Relaxed structures from a DFT study of interstitial H in amorphous In-Ga-Zn oxide (In:Ga:Zn = 2:1:3)

They can include metastable forms and reference structures, such as a clean host or a free molecule. Learned potentials proposed many of the starting structures, and made any amorphous part.

A periodic cell (Ga12HIn24O90Zn36, charge -1), relaxed in r2SCAN:
163
Lattice="12.6289 0 0 0 12.6289 0 0 0 12.6289" pbc="T T T"
O 4.712 0.946 0.165
O 10.33 4.912 0.53
Zn 4.258 5.498 0.484
Zn 11.705 11.827 0.467
O 5.816 4.318 0.664
O 0.265 6.967 0.724
O 8.602 10.322 0.75
O 0.486 0.503 0.818
O 7.593 7.237 0.826
O 0.677 3.651 0.878
Zn 11.848 8.698 1.095
In 6.598 11.368 1.106
Zn 8.995 1.368 1.207
Zn 9.008 6.024 1.611
O 1.81 10.051 1.719
Zn 1.364 2.075 1.764
In 11.46 3.678 1.899
In 1.459 5.61 1.857
Zn 4.39 1.133 2.034
Zn 1.509 11.919 2.017
O 4.622 6.408 2.149
O 6.615 2.183 2.158
In 5.888 7.988 2.16
O 10.895 11.692 2.249
H 4.114 2.72 2.275
O 8.152 12.563 2.278
Ga 6.344 4.006 2.44
Ga 9.213 11.025 2.378
O 2.558 0.813 2.617
O 6.679 9.863 2.634
O 10.054 2.295 2.667
O 5.422 12.206 2.742
O 8.007 4.743 2.859
O 11.819 8.831 2.985
O 12.388 5.11 3.12
O 9.753 6.945 3.117
Ga 2.396 8.951 3.099
O 2.568 4.36 3.174
O 4.209 9.138 3.174
O 0.094 2.363 3.259
O 2.091 7.14 3.313
In 11.456 0.712 3.419
Zn 11.685 6.861 3.401
O 0.487 12.033 3.706
In 6.83 0.856 3.813
Ga 4.941 10.722 3.787
O 5.271 4.269 3.947
Zn 3.877 2.793 3.952
Zn 9.092 3.418 3.998
O 6.715 7.541 4.006
O 9.085 10.235 4.006
In 3.846 5.92 4.064
Zn 12.528 10.276 4.196
Ga 7.542 9.191 4.353
In 1.007 3.92 4.544
In 8.313 6.226 4.523
Zn 10.394 8.649 4.521
In 2.038 0.43 4.678
O 1.587 9.408 4.735
O 3.526 11.547 4.679
O 7.718 2.484 5.026
O 5.134 1.601 5.055
O 6.075 10.077 5.238
O 2.362 2.396 5.336
O 11.989 6.949 5.339
O 10.882 0.456 5.394
O 9.713 4.711 5.356
O 7.845 12.417 5.431
O 8.772 8.115 5.482
Zn 6.087 3.638 5.633
O 2.142 5.511 5.685
In 1.367 7.503 5.695
O 11.352 9.939 5.715
Zn 9.899 11.33 5.694
O 12.219 3.379 5.979
O 7.168 5.216 5.981
O 4.641 6.484 5.971
Zn 11.434 5.25 6.097
Zn 5.095 8.478 6.12
Ga 8.112 1.333 6.434
In 2.688 10.643 6.362
O 1.321 12.211 6.496
Ga 11.37 1.833 6.561
O 3.303 8.728 6.708
Zn 8.682 4.558 7.037
In 6.804 11.203 6.964
In 4.682 1.261 7.074
Zn 6.403 6.528 7.108
O 9.646 1.982 7.184
Zn 1.597 2.475 7.225
O 8.884 10.541 7.175
O 4.98 3.512 7.319
O 4.663 11.609 7.338
In 3.542 5.22 7.359
O 6.635 8.498 7.442
Zn 8.735 8.49 7.383
Zn 11.873 9.14 7.417
O 6.773 0.874 7.693
O 0.828 7.95 7.701
O 12.538 1.631 8.035
O 11.578 5.444 8.036
O 8.645 6.437 7.999
O 2.991 1.44 8.228
O 1.89 4.147 8.258
In 0.581 12.158 8.5
O 8.072 3.667 8.582
O 10.471 8.31 8.649
Zn 2.667 8.558 8.598
O 2.243 10.705 8.646
O 5.741 5.913 8.821
Ga 10.306 6.481 8.813
O 11.824 10.605 8.764
In 0.785 6.043 8.914
Zn 9.085 2.16 9.031
O 2.869 6.617 8.991
Zn 9.289 10.984 8.993
Ga 4.019 11.083 9.025
O 7.09 10.949 9.088
In 6.09 3.82 9.284
Zn 6.383 9.11 9.302
Zn 3.047 2.845 9.563
O 4.455 9.35 9.596
O 9.226 0.297 9.709
Zn 12.522 3.005 9.671
Zn 7.579 6.383 9.659
In 6.776 0.176 9.936
Zn 4.276 6.042 10.211
O 4.668 12.337 10.161
O 10.619 2.664 10.335
O 12.403 0.139 10.43
O 6.452 2.12 10.421
O 4.247 4.078 10.351
In 11.527 9.297 10.446
O 9.947 5.867 10.518
O 0.13 7.51 10.495
O 0.15 4.798 10.608
O 7.375 8.076 10.58
Ga 10.742 0.829 10.724
O 1.539 2.373 10.76
O 9.612 10.219 10.754
O 7.36 4.91 10.933
In 9.236 4.052 11.366
Zn 1.227 0.694 11.636
Zn 4.527 8.849 11.559
O 2.582 8.792 11.713
Zn 1.533 4.005 11.774
In 11.563 6.191 11.829
O 4.931 6.936 11.813
Zn 1.621 7.199 11.836
Zn 8.931 11.66 11.857
O 2.425 11.774 11.949
Ga 4.254 12.04 11.918
O 7.202 12.493 12.039
In 8.645 8.636 12.079
Zn 6.641 6.039 12.263
O 10.608 8.08 12.311
O 12.47 10.153 12.326
O 10.265 0.353 12.444
In 6.344 2.3 12.495
O 2.452 5.541 12.545
Ga 1.715 10.155 12.474
O 8.406 2.651 12.591
O 5.044 10.474 12.579

A periodic cell (Ga12HIn24O90Zn36, charge -1), relaxed in HSE06:
163
Lattice="12.6289 0 0 0 12.6289 0 0 0 12.6289" pbc="T T T"
O 4.726 0.944 0.162
O 10.329 4.906 0.532
Zn 4.255 5.529 0.5
Zn 11.705 11.841 0.475
O 5.805 4.316 0.667
O 0.239 6.944 0.725
O 0.51 0.489 0.803
O 7.591 7.241 0.821
O 8.613 10.32 0.759
O 0.661 3.644 0.883
Zn 11.848 8.693 1.087
In 6.6 11.362 1.112
Zn 8.984 1.381 1.225
Zn 8.992 6.021 1.617
O 1.822 10.053 1.727
Zn 1.348 2.06 1.768
In 11.457 3.677 1.9
In 1.442 5.596 1.858
Zn 4.382 1.11 2.026
Zn 1.51 11.919 2.03
O 6.628 2.194 2.167
O 4.664 6.407 2.172
In 5.916 7.985 2.19
O 10.877 11.73 2.249
H 4.127 2.713 2.276
O 8.136 12.564 2.278
Ga 6.324 4.01 2.445
Ga 9.208 11.041 2.385
O 2.557 0.813 2.634
O 6.696 9.859 2.631
O 10.053 2.315 2.672
O 5.432 12.199 2.749
O 7.979 4.76 2.869
O 11.808 8.831 2.98
O 12.384 5.098 3.116
O 9.745 6.938 3.116
Ga 2.417 8.942 3.093
O 0.074 2.356 3.247
O 2.55 4.356 3.174
O 4.225 9.143 3.169
O 2.111 7.13 3.276
In 11.451 0.715 3.433
Zn 11.672 6.852 3.388
O 0.482 12.033 3.713
In 6.814 0.869 3.817
Ga 4.947 10.723 3.793
O 5.247 4.264 3.95
Zn 3.867 2.782 3.961
Zn 9.064 3.435 3.999
O 6.727 7.567 4.034
O 9.095 10.254 4.011
In 3.828 5.907 4.052
Zn 12.55 10.261 4.203
Ga 7.558 9.214 4.363
In 0.995 3.901 4.533
In 8.317 6.247 4.527
Zn 10.412 8.658 4.531
In 2.04 0.41 4.68
O 1.603 9.376 4.729
O 3.52 11.534 4.678
O 7.697 2.497 5.036
O 5.117 1.584 5.057
O 6.089 10.094 5.238
O 2.33 2.377 5.322
O 11.983 6.952 5.321
O 10.89 0.454 5.395
O 9.696 4.729 5.356
O 7.817 12.444 5.433
O 8.788 8.129 5.477
Zn 6.082 3.67 5.635
O 2.116 5.511 5.666
In 1.346 7.491 5.683
O 11.373 9.939 5.727
Zn 9.921 11.322 5.714
O 12.192 3.379 5.947
O 7.161 5.251 5.967
O 4.608 6.472 5.963
Zn 11.423 5.253 6.093
Zn 5.113 8.477 6.1
Ga 8.098 1.35 6.438
In 2.71 10.648 6.369
O 1.338 12.198 6.497
Ga 11.37 1.835 6.556
O 3.334 8.754 6.705
Zn 8.659 4.591 7.037
In 6.804 11.232 6.957
In 4.702 1.272 7.073
Zn 6.363 6.514 7.118
O 9.649 1.955 7.18
Zn 1.613 2.451 7.223
O 8.87 10.553 7.18
O 4.967 3.536 7.309
In 3.506 5.203 7.328
O 4.678 11.618 7.338
O 6.637 8.478 7.439
Zn 8.73 8.482 7.378
Zn 11.891 9.133 7.435
O 6.766 0.883 7.698
O 0.85 7.932 7.684
O 12.55 1.622 8.011
O 11.598 5.472 8.028
O 8.67 6.431 8.01
O 3.025 1.449 8.216
O 1.882 4.14 8.243
O 8.03 3.631 8.534
In 0.589 12.144 8.49
Zn 2.691 8.544 8.571
O 2.264 10.72 8.636
O 10.476 8.314 8.655
O 5.783 5.911 8.85
Ga 10.325 6.488 8.82
O 11.893 10.575 8.791
In 0.793 6.043 8.916
Zn 9.093 2.169 9.02
O 2.876 6.596 8.965
Zn 9.215 10.986 9.016
Ga 4.035 11.082 9.019
O 7.071 10.966 9.079
In 6.093 3.819 9.287
Zn 6.386 9.105 9.293
Zn 3.044 2.849 9.559
O 4.46 9.352 9.601
O 9.213 0.302 9.715
Zn 12.529 2.993 9.681
Zn 7.601 6.384 9.669
In 6.764 0.183 9.953
Zn 4.29 6.035 10.191
O 4.673 12.325 10.166
O 10.61 2.664 10.333
O 4.258 4.075 10.333
O 12.403 0.17 10.396
O 6.437 2.121 10.433
O 9.97 5.839 10.511
O 0.124 7.508 10.495
In 11.523 9.296 10.45
O 0.157 4.806 10.604
O 7.396 8.088 10.582
Ga 10.733 0.826 10.713
O 1.547 2.378 10.765
O 9.617 10.22 10.758
O 7.392 4.906 10.944
In 9.248 4.047 11.394
Zn 1.232 0.678 11.614
Zn 4.511 8.852 11.564
O 2.573 8.786 11.744
Zn 1.516 4.008 11.786
In 11.558 6.193 11.822
O 4.926 6.931 11.805
Zn 1.604 7.199 11.854
Zn 8.934 11.66 11.871
O 2.439 11.765 11.943
Ga 4.266 12.036 11.921
O 7.192 12.457 12.033
In 8.647 8.644 12.087
Zn 6.635 6.039 12.255
O 10.602 8.078 12.297
O 12.473 10.155 12.333
O 10.27 0.354 12.431
In 6.334 2.32 12.498
Ga 1.716 10.161 12.484
O 8.395 2.636 12.579
O 2.445 5.542 12.571
O 5.048 10.476 12.59

A periodic cell (Ga12HIn24O90Zn36, charge -1), relaxed in r2SCAN:
163
Lattice="12.6289 0 0 0 12.6289 0 0 0 12.6289" pbc="T T T"
O 8.116 2.727 0.079
O 10.289 4.867 0.509
Zn 4.091 5.687 0.544
O 0.272 6.912 0.645
Zn 11.8 11.939 0.558
O 5.319 4.183 0.712
O 7.593 7.259 0.829
O 8.735 10.308 0.807
O 0.628 0.62 0.903
O 0.731 3.823 0.853
Zn 11.866 8.67 1.09
In 6.668 11.271 1.086
Zn 8.871 1.403 1.155
H 2.865 6.617 1.248
Zn 8.855 5.873 1.57
Zn 1.479 2.288 1.799
O 1.922 10.191 1.831
Zn 4.596 1.156 1.858
In 11.467 3.735 1.899
In 1.465 5.675 1.916
Zn 1.731 12.118 2.064
In 5.975 7.88 2.26
O 10.975 11.756 2.331
O 8.139 12.6 2.282
O 6.128 2.22 2.417
Ga 6.025 4.142 2.441
O 5.014 6.09 2.387
Ga 9.28 11.103 2.416
O 10.018 2.344 2.627
O 6.761 9.783 2.628
O 2.844 1.206 2.701
O 5.433 12.11 2.654
O 7.775 4.715 2.861
O 9.65 6.819 3.018
O 11.821 8.842 2.983
O 12.396 5.172 3.139
O 4.277 9.034 3.147
O 0.082 2.454 3.189
O 2.534 4.221 3.157
Ga 2.448 9.004 3.189
Zn 11.535 6.867 3.345
In 11.493 0.809 3.453
O 2.142 7.172 3.534
Ga 5 10.652 3.733
O 0.619 12.184 3.692
In 6.726 0.808 3.859
Zn 8.936 3.404 3.917
O 9.169 10.286 4.031
Zn 3.78 2.653 4.095
O 5.064 4.089 4.097
In 3.786 5.82 4.129
Zn 12.567 10.395 4.121
O 6.66 7.617 4.225
Ga 7.644 9.239 4.364
In 8.281 6.241 4.526
In 0.959 3.895 4.583
O 3.483 11.37 4.552
Zn 10.567 8.679 4.708
In 2.206 0.393 4.762
O 1.542 9.444 4.766
O 4.915 1.285 5.066
O 7.623 2.462 5.064
O 6.142 10.116 5.205
O 9.663 4.695 5.271
O 11.881 7.021 5.304
O 10.872 0.514 5.405
O 2.246 2.366 5.436
O 8.875 8.122 5.442
O 7.854 12.399 5.413
In 1.311 7.476 5.631
Zn 6.112 3.682 5.657
O 2.06 5.443 5.707
O 11.475 10.068 5.745
Zn 9.934 11.364 5.697
Zn 5.211 8.37 5.927
O 12.098 3.406 5.955
O 7.17 5.24 6.032
Zn 11.367 5.283 6.05
O 4.636 6.35 6.012
Ga 8.117 1.29 6.429
In 2.721 10.559 6.358
O 1.414 12.179 6.532
Ga 11.313 1.871 6.614
O 3.436 8.673 6.617
Zn 8.748 4.577 6.999
In 6.827 11.153 6.968
In 4.687 1.143 7.13
Zn 6.345 6.492 7.207
O 8.918 10.516 7.152
O 9.585 1.97 7.267
Zn 1.623 2.401 7.323
O 4.983 3.397 7.276
In 3.506 5.157 7.344
O 4.677 11.534 7.321
O 6.653 8.441 7.42
Zn 8.744 8.46 7.362
Zn 11.959 9.174 7.446
O 0.896 7.941 7.647
O 6.783 0.806 7.685
O 11.611 5.494 7.977
O 8.703 6.469 7.961
O 12.519 1.629 8.052
O 2.997 1.333 8.301
O 1.98 4.058 8.344
Zn 2.804 8.452 8.499
In 0.664 12.139 8.531
O 8.192 3.853 8.64
O 10.521 8.334 8.635
O 2.289 10.636 8.644
Ga 10.355 6.507 8.813
O 11.879 10.612 8.809
O 5.716 5.803 8.917
In 0.816 6.012 8.911
O 2.91 6.534 8.933
Zn 9.345 10.913 8.978
Ga 4.062 11.011 9.018
Zn 8.911 2.131 9.125
In 6.152 3.709 9.072
O 7.105 10.818 9.073
Zn 6.418 8.96 9.316
Zn 7.713 6.138 9.631
O 4.491 9.283 9.59
O 9.269 0.197 9.699
Zn 3.093 2.716 9.665
Zn 12.442 2.95 9.676
In 6.848 0.028 9.977
O 4.716 12.305 10.124
O 6.903 2.064 10.209
Zn 4.156 5.776 10.339
O 10.525 2.616 10.383
O 0.112 7.473 10.448
O 12.439 0.14 10.456
O 4.553 3.674 10.454
O 0.005 4.742 10.526
O 9.865 5.838 10.49
In 11.584 9.29 10.474
O 7.417 7.897 10.62
Ga 10.747 0.781 10.708
O 1.504 2.365 10.755
O 9.637 10.154 10.755
O 7.269 4.84 11.105
In 9.172 3.983 11.437
Zn 4.442 8.903 11.569
Zn 1.256 0.713 11.669
Zn 1.464 4.05 11.682
O 2.657 5.516 11.688
In 11.531 6.155 11.787
Zn 1.652 7.177 11.758
O 2.514 8.842 11.762
O 4.86 7.025 11.874
Zn 9.054 11.609 11.894
Ga 4.293 12.089 11.899
In 6.058 2.749 12.046
Zn 6.635 6.404 11.988
O 2.462 11.82 12.027
O 7.272 12.292 12.001
In 8.702 8.63 12.097
O 10.659 8.065 12.283
O 12.484 10.209 12.421
O 10.304 0.387 12.475
O 4.718 1.105 12.593
Ga 1.73 10.206 12.588
O 5.024 10.513 12.58

A periodic cell (Ga12HIn24O90Zn36, charge -1), relaxed in HSE06:
163
Lattice="12.6289 0 0 0 12.6289 0 0 0 12.6289" pbc="T T T"
O 8.113 2.713 0.062
O 10.29 4.862 0.509
Zn 4.1 5.682 0.531
O 0.253 6.889 0.645
Zn 11.799 11.946 0.564
O 5.317 4.168 0.724
O 7.593 7.275 0.834
O 8.742 10.311 0.81
O 0.644 0.608 0.893
O 0.726 3.813 0.858
Zn 11.874 8.665 1.08
In 6.667 11.26 1.096
Zn 8.877 1.412 1.162
H 2.839 6.594 1.259
Zn 8.844 5.879 1.575
Zn 1.471 2.27 1.803
O 1.927 10.188 1.842
Zn 4.608 1.142 1.859
In 11.471 3.732 1.892
In 1.454 5.657 1.914
Zn 1.734 12.117 2.074
In 5.98 7.882 2.281
O 10.956 11.792 2.326
O 8.127 12.604 2.276
O 6.124 2.217 2.441
Ga 6.022 4.132 2.445
O 5.003 6.112 2.385
Ga 9.273 11.118 2.415
O 10.023 2.364 2.627
O 6.783 9.767 2.617
O 2.853 1.202 2.711
O 5.45 12.103 2.67
O 7.759 4.727 2.866
O 9.635 6.816 3.027
O 11.815 8.833 2.98
O 12.392 5.159 3.129
O 0.072 2.442 3.181
O 2.516 4.225 3.162
Ga 2.463 9.002 3.196
O 4.287 9.06 3.16
Zn 11.521 6.85 3.336
In 11.485 0.813 3.461
O 2.151 7.175 3.535
O 0.606 12.178 3.691
Ga 4.987 10.674 3.759
In 6.73 0.817 3.868
Zn 8.933 3.428 3.922
O 9.171 10.306 4.028
Zn 3.779 2.636 4.102
O 5.046 4.092 4.085
In 3.772 5.811 4.114
Zn 12.583 10.376 4.137
O 6.648 7.639 4.248
Ga 7.646 9.263 4.357
In 8.271 6.259 4.531
In 0.951 3.879 4.573
O 3.479 11.4 4.577
Zn 10.566 8.683 4.692
In 2.17 0.386 4.767
O 1.562 9.43 4.777
O 4.945 1.307 5.081
O 7.628 2.475 5.069
O 6.159 10.148 5.199
O 9.647 4.72 5.278
O 11.873 7.015 5.287
O 10.883 0.51 5.404
O 2.231 2.349 5.423
O 8.87 8.137 5.424
O 7.846 12.423 5.414
Zn 6.103 3.693 5.645
In 1.284 7.457 5.604
O 2.028 5.433 5.692
Zn 9.946 11.353 5.709
O 11.478 10.053 5.751
O 12.081 3.398 5.927
Zn 5.244 8.373 5.9
O 7.15 5.264 6.016
O 4.592 6.336 6.006
Zn 11.362 5.279 6.053
Ga 8.117 1.309 6.429
In 2.733 10.569 6.369
O 1.411 12.17 6.536
Ga 11.317 1.867 6.612
O 3.499 8.722 6.623
Zn 8.716 4.608 6.999
In 6.832 11.187 6.962
In 4.71 1.152 7.128
Zn 6.291 6.473 7.212
O 8.902 10.522 7.156
O 9.596 1.943 7.269
Zn 1.636 2.375 7.323
O 4.978 3.421 7.278
In 3.464 5.132 7.31
Zn 8.733 8.446 7.345
O 4.702 11.554 7.328
O 6.657 8.414 7.42
Zn 11.978 9.159 7.456
O 0.928 7.924 7.617
O 6.79 0.822 7.685
O 12.528 1.622 8.037
O 11.633 5.519 7.973
O 8.725 6.46 7.967
O 3.036 1.346 8.288
O 1.97 4.048 8.332
Zn 2.85 8.424 8.462
In 0.666 12.122 8.528
O 8.16 3.826 8.614
O 10.527 8.333 8.636
O 2.309 10.664 8.629
Ga 10.369 6.509 8.816
O 11.947 10.575 8.833
O 5.754 5.806 8.948
In 0.823 6.015 8.915
O 2.917 6.505 8.907
Zn 9.264 10.906 9.002
Ga 4.077 11.012 9.011
Zn 8.905 2.126 9.118
In 6.143 3.712 9.071
O 7.093 10.837 9.066
Zn 6.417 8.959 9.304
Zn 7.725 6.138 9.633
O 4.494 9.287 9.596
O 9.255 0.194 9.714
Zn 3.093 2.724 9.659
Zn 12.449 2.94 9.683
In 6.831 0.033 9.996
O 4.719 12.289 10.136
O 6.874 2.061 10.213
Zn 4.159 5.772 10.332
O 12.436 0.166 10.427
O 10.514 2.615 10.384
O 0.11 7.469 10.446
O 4.56 3.679 10.451
O 0.007 4.747 10.521
O 9.885 5.82 10.482
In 11.577 9.28 10.471
O 7.436 7.915 10.627
Ga 10.74 0.782 10.7
O 1.514 2.367 10.759
O 9.643 10.15 10.76
O 7.297 4.854 11.125
In 9.176 3.982 11.451
Zn 4.429 8.904 11.575
Zn 1.257 0.701 11.654
Zn 1.453 4.055 11.686
O 2.654 5.516 11.683
In 11.528 6.154 11.779
Zn 1.644 7.173 11.774
O 2.51 8.836 11.799
O 4.861 7.021 11.867
Zn 9.049 11.61 11.898
Ga 4.299 12.084 11.908
In 6.057 2.758 12.044
Zn 6.647 6.438 11.976
O 2.47 11.813 12.03
O 7.257 12.254 11.998
In 8.709 8.638 12.108
O 10.656 8.061 12.271
O 12.49 10.209 12.428
O 10.308 0.38 12.461
O 4.736 1.097 12.597
Ga 1.732 10.21 12.6
O 5.024 10.514 12.596

A periodic cell (Ga12HIn24O90Zn36, charge -1), relaxed in r2SCAN:
163
Lattice="12.6289 0 0 0 12.6289 0 0 0 12.6289" pbc="T T T"
O 8.435 2.659 0.06
O 5.059 0.582 0.243
O 5.723 4.226 0.535
O 10.19 5.034 0.472
Zn 11.871 11.957 0.539
O 3.237 2.696 0.703
O 0.235 7.068 0.711
O 7.489 7.24 0.803
O 8.72 10.389 0.765
O 0.741 0.559 0.915
Zn 11.789 8.757 1.097
In 6.627 11.415 1.075
Zn 9.24 1.366 1.172
In 11.643 3.638 1.515
Zn 8.853 5.965 1.587
Zn 1.674 2.294 1.786
O 1.936 10.2 1.804
Zn 4.431 1.206 1.911
In 1.5 5.792 1.859
Zn 1.75 12.094 2.144
O 8.152 0.07 2.239
O 6.103 2.28 2.248
In 5.917 7.915 2.24
O 10.91 11.873 2.245
Ga 5.997 4.28 2.425
O 5.024 6.061 2.37
Ga 9.239 11.152 2.39
O 10.169 2.433 2.62
O 6.798 9.805 2.579
O 5.469 12.171 2.78
O 7.776 4.771 2.861
O 12.388 5.123 2.929
O 2.847 1.119 2.963
O 2.488 4.306 3.034
O 11.781 8.85 2.991
O 0.252 2.42 3.078
O 9.608 6.944 3.055
Ga 2.473 9.028 3.139
O 4.292 9.128 3.176
Zn 11.506 6.783 3.297
O 2.242 7.186 3.269
In 11.547 0.862 3.408
O 0.563 12.117 3.715
In 6.767 0.91 3.803
Ga 4.961 10.747 3.816
Zn 9.03 3.49 3.867
O 9.144 10.35 4.014
O 5.022 4.039 4.066
In 3.804 5.807 4.09
Zn 12.554 10.335 4.146
Zn 3.785 2.581 4.204
O 6.591 7.668 4.233
Ga 7.597 9.293 4.317
In 0.941 3.939 4.452
In 8.216 6.274 4.532
Zn 10.467 8.687 4.554
O 3.435 11.46 4.626
O 1.565 9.381 4.737
In 2.039 0.428 4.845
O 7.663 2.527 4.96
O 5.092 1.475 5.229
O 11.929 6.918 5.24
O 6.127 10.175 5.217
O 9.602 4.763 5.308
O 10.915 0.501 5.356
O 8.824 8.17 5.422
O 7.839 12.477 5.418
O 2.214 2.425 5.464
O 2.08 5.483 5.609
In 1.302 7.467 5.62
Zn 6.034 3.62 5.69
O 11.422 10.003 5.714
Zn 9.934 11.38 5.681
O 12.059 3.424 5.78
Zn 5.21 8.386 5.9
O 7.083 5.218 5.982
Zn 11.336 5.253 6.024
O 4.601 6.382 5.992
Ga 8.058 1.396 6.393
In 2.721 10.586 6.375
Ga 11.294 1.906 6.504
O 3.434 8.703 6.627
O 1.33 12.166 6.586
In 6.817 11.263 6.94
Zn 8.606 4.548 7.016
O 9.574 2.097 7.129
O 8.906 10.569 7.15
Zn 6.365 6.521 7.16
In 4.661 1.268 7.273
Zn 1.544 2.491 7.33
In 3.493 5.192 7.337
Zn 8.731 8.503 7.336
O 4.656 11.639 7.341
O 4.94 3.496 7.425
O 6.654 8.485 7.393
Zn 11.917 9.194 7.418
O 0.843 7.915 7.63
O 6.8 0.908 7.742
O 12.404 1.845 8.015
O 11.562 5.304 8.043
O 8.632 6.438 7.964
O 1.852 4.2 8.295
O 2.904 1.475 8.374
Zn 2.78 8.531 8.503
O 8.009 3.696 8.6
O 10.524 8.287 8.57
O 2.303 10.633 8.629
In 0.679 12.149 8.57
Ga 10.295 6.476 8.759
O 11.938 10.588 8.815
O 5.763 5.927 8.878
In 0.796 6.122 8.94
O 2.881 6.625 8.945
Zn 8.962 2.135 8.998
Ga 4.076 11.027 9.018
O 7.083 10.963 9.048
Zn 9.236 10.998 8.984
Zn 11.964 3.531 9.168
Zn 6.409 9.097 9.251
In 6.069 3.855 9.391
O 4.484 9.302 9.6
O 9.322 0.316 9.653
Zn 2.873 2.965 9.688
Zn 7.633 6.402 9.719
In 6.806 0.167 9.98
O 4.696 12.303 10.148
Zn 4.299 6.184 10.179
O 10.487 2.748 10.268
O 12.516 0.248 10.386
O 6.408 2.115 10.488
O 4.199 4.165 10.472
O 0.02 4.796 10.549
O 9.908 5.897 10.457
O 0.13 7.515 10.497
In 11.525 9.309 10.465
Ga 10.835 0.932 10.626
O 7.392 8.118 10.563
O 9.622 10.216 10.707
O 7.313 4.956 10.993
O 1.831 2.412 11.195
In 9.166 4.095 11.403
Zn 4.525 8.789 11.591
Zn 1.311 0.659 11.659
In 11.487 6.26 11.832
Zn 1.65 7.14 11.841
O 2.568 8.764 11.82
O 4.78 6.912 11.859
O 2.479 11.71 11.925
Zn 9.13 11.67 11.868
Ga 4.303 11.883 11.885
Zn 0.841 3.828 12.035
O 7.393 12.441 11.979
In 8.582 8.666 12.128
O 10.582 8.156 12.273
O 10.447 0.431 12.377
H 2.919 2.374 12.445
Zn 6.388 5.981 12.357
O 12.486 10.217 12.397
Zn 3.913 4.454 12.459
O 2.192 5.361 12.53
O 5.152 10.371 12.547
In 6.425 2.233 12.583
Ga 1.724 10.147 12.564

A periodic cell (Ga12HIn24O90Zn36, charge -1), relaxed in HSE06:
163
Lattice="12.6289 0 0 0 12.6289 0 0 0 12.6289" pbc="T T T"
O 8.424 2.636 0.053
O 5.075 0.592 0.239
O 5.716 4.23 0.55
O 10.182 5.033 0.47
Zn 11.866 11.962 0.546
O 3.226 2.691 0.705
O 0.211 7.043 0.71
O 7.484 7.249 0.805
O 8.737 10.384 0.769
O 0.754 0.539 0.904
Zn 11.796 8.75 1.086
In 6.629 11.409 1.079
Zn 9.248 1.362 1.176
In 11.643 3.636 1.518
Zn 8.842 5.968 1.591
Zn 1.667 2.257 1.786
O 1.94 10.192 1.815
Zn 4.43 1.207 1.903
In 1.489 5.78 1.857
O 8.134 0.068 2.23
O 10.884 11.923 2.238
Zn 1.744 12.085 2.161
O 6.092 2.287 2.258
In 5.935 7.917 2.265
Ga 5.99 4.287 2.438
O 5.039 6.075 2.398
Ga 9.231 11.165 2.392
O 10.17 2.441 2.62
O 6.82 9.798 2.573
O 5.476 12.165 2.782
O 7.763 4.783 2.869
O 12.388 5.115 2.922
O 2.851 1.103 2.97
O 2.474 4.315 3.042
O 11.777 8.847 2.986
O 0.246 2.404 3.075
O 9.598 6.94 3.059
Ga 2.492 9.015 3.138
O 2.256 7.178 3.237
O 4.306 9.142 3.177
Zn 11.495 6.772 3.282
In 11.539 0.869 3.423
O 0.553 12.11 3.727
In 6.752 0.919 3.803
Ga 4.957 10.759 3.827
Zn 9.017 3.503 3.87
O 9.152 10.37 4.015
O 4.997 4.039 4.065
In 3.788 5.801 4.084
Zn 3.774 2.57 4.222
Zn 12.579 10.309 4.16
O 6.595 7.692 4.252
Ga 7.605 9.317 4.319
In 0.933 3.922 4.439
In 8.214 6.293 4.535
Zn 10.472 8.693 4.551
O 3.426 11.462 4.631
O 1.59 9.345 4.742
In 2.024 0.415 4.85
O 7.641 2.538 4.959
O 5.081 1.466 5.232
O 11.91 6.921 5.223
O 6.14 10.202 5.215
O 9.579 4.781 5.31
O 10.929 0.506 5.364
O 8.825 8.185 5.411
O 7.812 12.503 5.414
O 2.184 2.404 5.459
O 2.056 5.483 5.593
In 1.266 7.445 5.6
O 12.025 3.432 5.725
Zn 6.025 3.652 5.685
O 11.437 9.991 5.723
Zn 9.959 11.372 5.695
Zn 5.24 8.393 5.886
O 7.07 5.251 5.968
Zn 11.32 5.254 6.018
O 4.568 6.376 5.989
Ga 8.039 1.415 6.39
In 2.754 10.597 6.385
Ga 11.286 1.928 6.497
O 3.495 8.748 6.645
O 1.352 12.157 6.607
In 6.821 11.293 6.933
Zn 8.578 4.576 7.018
O 9.566 2.088 7.114
Zn 6.331 6.511 7.174
O 8.897 10.583 7.15
In 4.676 1.283 7.269
Zn 1.55 2.475 7.344
In 3.466 5.183 7.315
Zn 8.725 8.496 7.326
O 4.671 11.655 7.347
O 4.932 3.517 7.418
O 6.661 8.466 7.397
Zn 11.927 9.169 7.429
O 0.861 7.888 7.606
O 6.793 0.919 7.743
O 12.388 1.907 7.998
O 11.571 5.323 8.036
O 8.646 6.429 7.973
O 1.858 4.205 8.287
O 2.94 1.491 8.365
Zn 2.824 8.516 8.485
O 7.975 3.668 8.569
O 10.522 8.281 8.569
O 2.336 10.63 8.631
In 0.706 12.082 8.582
Ga 10.302 6.475 8.765
O 11.988 10.54 8.841
O 5.794 5.917 8.903
In 0.803 6.124 8.937
O 2.885 6.612 8.934
Zn 8.969 2.137 8.985
Ga 4.105 11.023 9.016
O 7.067 10.982 9.034
Zn 9.198 11.006 8.995
Zn 11.945 3.551 9.161
Zn 6.424 9.096 9.252
In 6.075 3.851 9.399
O 9.329 0.317 9.647
O 4.502 9.305 9.611
Zn 2.882 2.968 9.688
Zn 7.647 6.396 9.733
In 6.789 0.168 9.995
Zn 4.308 6.17 10.168
O 4.698 12.292 10.16
O 12.534 0.269 10.34
O 10.474 2.747 10.269
O 6.407 2.113 10.5
O 4.214 4.159 10.476
O 0.024 4.808 10.538
O 9.922 5.868 10.452
O 0.119 7.509 10.492
In 11.512 9.29 10.47
Ga 10.843 0.93 10.604
O 7.426 8.126 10.564
O 9.631 10.212 10.702
O 7.332 4.944 11.008
O 1.849 2.411 11.202
In 9.172 4.084 11.426
Zn 1.317 0.654 11.645
Zn 4.508 8.792 11.601
In 11.478 6.253 11.827
O 4.784 6.914 11.844
O 2.557 8.762 11.847
Zn 1.627 7.146 11.851
O 2.491 11.708 11.931
Zn 9.133 11.664 11.866
Ga 4.313 11.886 11.896
Zn 0.846 3.835 12.016
O 7.381 12.387 11.964
In 8.585 8.67 12.139
O 10.456 0.425 12.35
O 10.575 8.148 12.261
H 2.898 2.385 12.448
Zn 6.383 5.985 12.355
O 12.491 10.217 12.406
Zn 3.904 4.446 12.46
O 2.189 5.368 12.543
In 6.415 2.257 12.589
Ga 1.726 10.156 12.576
O 5.146 10.376 12.568
